Relaxed structures: Pnnm CrB4(101) on P-3m1 BaMg2As2(0001)

3 cells of CrB4(101) on 5 of BaMg2As2(0001), with [1-1-1] along [1-100]; the film is strained by +0.0% and −3.9% in the plane and +0.9% along its normal. The learned potential PET-MAD placed the film on the substrate, for up to three pairs of terminations. DFT then relaxed up to 6 Å on each side of the interface, with the rest of the substrate held and the rest of the film rigid, and the same atoms of each slab alone.

The interface (30 As, 120 B, 15 Ba, 30 Cr and 30 Mg atoms), relaxed in r2SCAN+rVV10:
225
Lattice="0 7.7389 0 -11.1701 -3.8694 0 0 0 48" pbc="T T F"
Mg -8.941 -2.578 7.224
Mg -6.707 1.292 7.224
Mg -2.239 1.292 7.224
Mg -4.473 5.161 7.224
Mg -0.004 5.161 7.224
As -6.705 -1.29 7.8
As -8.939 2.58 7.8
As -4.471 2.58 7.8
As -0.003 2.58 7.8
As -2.237 6.449 7.8
Ba -11.168 -3.865 9.998
Ba -8.934 0.005 9.998
Ba -4.466 0.005 9.998
Ba -6.7 3.874 9.998
Ba -2.232 3.874 9.998
As -8.936 -2.58 12.103
As -6.702 1.29 12.103
As -2.234 1.29 12.103
As -4.468 5.159 12.103
As 0 5.159 12.103
Mg -6.702 -1.29 12.902
Mg -8.936 2.58 12.902
Mg -4.468 2.58 12.902
Mg 0 2.58 12.902
Mg -2.234 6.449 12.902
Mg -8.936 -2.58 14.799
Mg -6.702 1.29 14.799
Mg -2.234 1.29 14.799
Mg -4.468 5.159 14.799
Mg 0 5.159 14.799
As -6.702 -1.29 15.598
As -8.936 2.58 15.598
As -4.468 2.58 15.598
As 0 2.58 15.598
As -2.234 6.449 15.598
Ba -8.936 0 17.715
Ba -4.468 0 17.715
Ba 0 0 17.715
Ba -6.702 3.869 17.715
Ba -2.234 3.869 17.715
As -8.936 -2.58 19.832
As -6.702 1.29 19.832
As -2.234 1.29 19.832
As -4.468 5.159 19.832
As 0 5.159 19.832
Mg -6.702 -1.29 20.631
Mg -8.936 2.58 20.631
Mg -4.468 2.58 20.631
Mg 0 2.58 20.631
Mg -2.234 6.449 20.631
Mg -8.936 -2.58 22.528
Mg -6.702 1.29 22.528
Mg -2.234 1.29 22.528
Mg -4.468 5.159 22.528
Mg 0 5.159 22.528
As -6.702 -1.29 23.326
As -8.936 2.58 23.326
As -4.468 2.58 23.326
As 0 2.58 23.326
As -2.234 6.449 23.326
Ba -11.154 -3.807 25.377
Ba -8.889 -0.024 25.37
Ba -2.26 3.836 25.36
Ba -4.432 -0.007 25.529
Ba -6.721 3.85 25.502
As -11.144 1.28 26.976
As -8.995 -2.548 27.616
As -2.111 1.308 27.636
As -4.483 5.188 27.787
As -6.679 1.303 27.862
Mg -1.97 6.314 28.122
Mg -6.83 -1.372 28.272
Mg -9.152 2.568 28.258
Mg -0.003 2.803 28.264
Mg -4.26 2.57 28.491
B -7.562 1.075 29.942
B -3.784 4.948 29.909
B -2.503 -0.364 30.178
B -9.95 -0.27 30.212
B -0.075 0.986 30.192
B -6.225 3.553 30.191
B -10.313 3.499 30.317
B -0.083 4.571 30.346
B -6.645 -0.303 30.408
B -3.804 0.648 30.391
B -2.884 3.62 30.387
B -7.521 4.524 30.351
Cr -9.38 -2.248 30.572
Cr -5.661 1.625 30.621
Cr -1.928 1.618 30.606
Cr -5.675 5.492 30.619
Cr -9.4 1.624 30.724
Cr -1.941 5.504 30.722
B -8.409 -0.235 30.916
B -7.487 2.566 30.941
B -4.685 3.64 30.933
B -0.993 -0.28 30.961
B -0.033 2.571 30.951
B -3.771 6.428 30.955
B -5.099 -0.258 31.106
B -3.74 2.246 31.101
B -8.807 3.618 31.129
B -1.354 3.624 31.106
B -7.482 -1.646 31.154
B -0.032 6.087 31.153
B -10.284 -1.784 32.477
B -8.916 0.679 32.506
B -1.487 0.672 32.492
B -6.561 2.092 32.475
B -5.206 4.554 32.484
B -2.849 5.95 32.494
B -9.324 -3.184 32.662
B -6.562 -2.172 32.672
B -5.614 0.682 32.666
B -10.282 1.698 32.694
B -2.832 1.698 32.663
B -1.885 4.547 32.692
Cr -4.649 2.674 33.026
Cr -8.38 -1.206 33.051
Cr -4.667 -1.205 33.054
Cr -8.373 2.669 33.052
Cr -0.931 2.661 33.051
Cr -0.938 6.536 33.077
B -11.154 -3.088 33.444
B -10.198 -0.234 33.447
B -2.757 -0.238 33.446
B -6.474 3.635 33.44
B -7.422 0.785 33.456
B -3.709 4.649 33.462
B -6.465 -0.615 33.625
B -4.096 0.795 33.612
B -10.191 3.256 33.619
B -2.74 3.252 33.621
B -7.82 4.664 33.618
B -0.372 4.659 33.626
B -9.294 -0.749 34.923
B -7.93 1.712 34.925
B -0.483 1.712 34.925
B -5.571 3.121 34.923
B -4.207 5.581 34.925
B -1.848 6.99 34.923
B -8.328 -2.145 35.105
B -5.559 -1.126 35.104
B -4.604 1.724 35.105
B -9.282 2.743 35.104
B -1.836 2.743 35.104
B -0.881 5.594 35.105
Cr -11.103 -0.16 35.498
Cr -7.38 -0.159 35.499
Cr -3.656 -0.16 35.498
Cr -11.103 3.71 35.499
Cr -7.379 3.709 35.498
Cr -3.657 3.71 35.499
B -10.156 -2.041 35.892
B -9.198 0.807 35.896
B -1.751 0.807 35.896
B -6.432 1.828 35.892
B -5.475 4.676 35.896
B -2.709 5.698 35.892
B -6.827 -2.03 36.069
B -5.463 0.429 36.077
B -10.55 1.84 36.069
B -3.103 1.84 36.069
B -9.186 4.299 36.077
B -1.74 4.299 36.077
B -10.683 -1.122 37.372
B -8.304 0.272 37.367
B -0.858 0.272 37.367
B -6.96 2.747 37.372
B -4.581 4.141 37.367
B -3.236 6.617 37.372
B -7.335 -1.116 37.539
B -4.57 -0.083 37.536
B -11.058 2.753 37.539
B -3.611 2.753 37.539
B -8.293 3.786 37.536
B -0.846 3.786 37.536
Cr -10.111 -2.993 37.917
Cr -10.11 0.88 37.915
Cr -6.388 0.876 37.917
Cr -2.663 0.88 37.915
Cr -6.386 4.75 37.915
Cr -2.664 4.746 37.917
B -9.164 -1.012 38.331
B -8.213 1.828 38.329
B -0.766 1.828 38.329
B -5.441 2.858 38.331
B -4.49 5.697 38.329
B -1.717 6.727 38.331
B -8.209 -2.417 38.512
B -5.831 -1.013 38.506
B -4.486 1.453 38.512
B -9.554 2.856 38.506
B -2.107 2.856 38.506
B -0.762 5.322 38.512
B -11.052 -2.596 39.896
B -9.721 -0.109 39.889
B -2.274 -0.109 39.889
B -7.329 1.273 39.896
B -5.998 3.761 39.889
B -3.606 5.143 39.896
B -6.369 -0.118 40.072
B -11.055 0.934 40.076
B -3.608 0.934 40.076
B -10.093 3.751 40.072
B -2.646 3.751 40.072
B -7.332 4.804 40.076
Cr -9.15 -1.996 40.277
Cr -9.155 1.883 40.274
Cr -5.426 1.874 40.277
Cr -1.708 1.883 40.274
Cr -1.703 5.743 40.277
Cr -5.432 5.752 40.274
B -11.012 -1.05 40.618
B -3.565 -1.05 40.618
B -8.204 -0.069 40.612
B -0.757 -0.069 40.612
B -7.288 2.82 40.618
B -4.48 3.801 40.612
B -7.281 -1.404 40.814
B -4.851 -0.059 40.79
B -11.004 2.465 40.814
B -3.558 2.465 40.814
B -8.575 3.81 40.79
B -1.128 3.81 40.79

The strained slab of Pnnm CrB4(101) alone (120 B and 30 Cr atoms), relaxed in r2SCAN+rVV10:
150
Lattice="0 7.7389 0 -11.1701 -3.8694 0 0 0 24" pbc="T T F"
B -9.905 -0.284 6.639
B -2.458 -0.284 6.639
B -7.494 1.079 6.618
B -0.047 1.079 6.618
B -6.181 3.586 6.639
B -3.771 4.948 6.618
B -6.583 -0.249 6.857
B -3.741 0.685 6.86
B -10.306 3.62 6.857
B -2.86 3.62 6.857
B -7.465 4.554 6.86
B -0.018 4.554 6.86
Cr -9.354 -2.221 7.193
Cr -9.347 1.638 7.2
Cr -5.631 1.649 7.193
Cr -1.9 1.638 7.2
Cr -5.623 5.507 7.2
Cr -1.907 5.518 7.193
B -3.727 -1.255 7.4
B -8.396 -0.233 7.413
B -0.95 -0.233 7.413
B -7.451 2.614 7.4
B -0.004 2.614 7.4
B -4.673 3.637 7.413
B -7.441 -1.614 7.59
B -5.055 -0.231 7.583
B -11.165 2.255 7.589
B -3.718 2.255 7.589
B -8.779 3.639 7.583
B -1.332 3.639 7.583
B -10.265 -1.756 8.976
B -8.908 0.697 8.986
B -1.461 0.697 8.986
B -6.541 2.114 8.976
B -5.185 4.567 8.986
B -2.818 5.983 8.976
B -9.306 -3.165 9.165
B -6.537 -2.148 9.171
B -5.583 0.705 9.165
B -10.261 1.722 9.171
B -2.814 1.722 9.171
B -1.86 4.574 9.165
Cr -8.359 -1.184 9.582
Cr -4.631 -1.188 9.582
Cr -8.355 2.682 9.582
Cr -4.636 2.686 9.582
Cr -0.908 2.682 9.582
Cr -0.913 6.555 9.582
B -11.131 -3.067 9.946
B -10.177 -0.213 9.941
B -2.731 -0.213 9.941
B -7.408 0.803 9.946
B -6.454 3.656 9.941
B -3.684 4.672 9.946
B -6.443 -0.589 10.112
B -4.073 0.815 10.11
B -10.166 3.28 10.112
B -2.719 3.28 10.112
B -7.796 4.684 10.11
B -0.349 4.684 10.11
B -9.281 -0.735 11.424
B -7.917 1.725 11.426
B -0.47 1.726 11.426
B -5.558 3.135 11.424
B -4.193 5.595 11.426
B -1.835 7.004 11.424
B -8.315 -2.131 11.605
B -5.546 -1.112 11.605
B -4.591 1.738 11.605
B -9.269 2.757 11.605
B -1.822 2.757 11.605
B -0.868 5.607 11.605
Cr -11.09 -0.146 11.999
Cr -7.367 -0.145 12
Cr -3.643 -0.146 11.999
Cr -11.09 3.724 12
Cr -7.366 3.723 11.999
Cr -3.643 3.724 12
B -10.143 -2.027 12.393
B -9.185 0.82 12.397
B -1.738 0.82 12.397
B -6.419 1.842 12.393
B -5.462 4.69 12.397
B -2.696 5.711 12.393
B -6.814 -2.016 12.57
B -5.45 0.443 12.578
B -10.537 1.854 12.57
B -3.09 1.854 12.57
B -9.173 4.313 12.578
B -1.726 4.313 12.578
B -10.67 -1.108 13.873
B -3.223 -1.108 13.873
B -8.291 0.285 13.867
B -0.844 0.285 13.867
B -6.946 2.761 13.873
B -4.568 4.155 13.867
B -7.322 -1.102 14.039
B -4.557 -0.069 14.036
B -11.045 2.767 14.039
B -3.598 2.767 14.039
B -8.28 3.8 14.036
B -0.833 3.8 14.036
Cr -10.098 -2.979 14.418
Cr -10.097 0.894 14.416
Cr -6.375 0.89 14.418
Cr -2.65 0.894 14.416
Cr -6.373 4.764 14.416
Cr -2.651 4.76 14.418
B -9.151 -0.998 14.832
B -8.2 1.842 14.83
B -0.753 1.842 14.83
B -5.427 2.871 14.832
B -4.476 5.711 14.83
B -1.704 6.741 14.832
B -8.196 -2.403 15.012
B -5.817 -1 15.006
B -4.473 1.467 15.012
B -9.541 2.87 15.006
B -2.094 2.87 15.006
B -0.749 5.336 15.012
B -11.039 -2.582 16.397
B -9.708 -0.095 16.39
B -2.261 -0.095 16.39
B -7.316 1.287 16.397
B -5.984 3.775 16.39
B -3.592 5.157 16.397
B -6.356 -0.104 16.573
B -11.042 0.948 16.577
B -3.595 0.948 16.577
B -10.08 3.765 16.573
B -2.633 3.765 16.573
B -7.318 4.818 16.577
Cr -9.136 -1.982 16.778
Cr -9.142 1.897 16.775
Cr -5.413 1.888 16.778
Cr -1.695 1.897 16.775
Cr -5.418 5.766 16.775
Cr -1.69 5.757 16.778
B -10.998 -1.036 17.119
B -3.552 -1.036 17.119
B -8.19 -0.055 17.113
B -0.744 -0.055 17.113
B -7.275 2.833 17.119
B -4.467 3.814 17.113
B -7.268 -1.39 17.314
B -4.838 -0.045 17.291
B -10.991 2.479 17.314
B -3.545 2.479 17.314
B -8.562 3.824 17.291
B -1.115 3.824 17.291
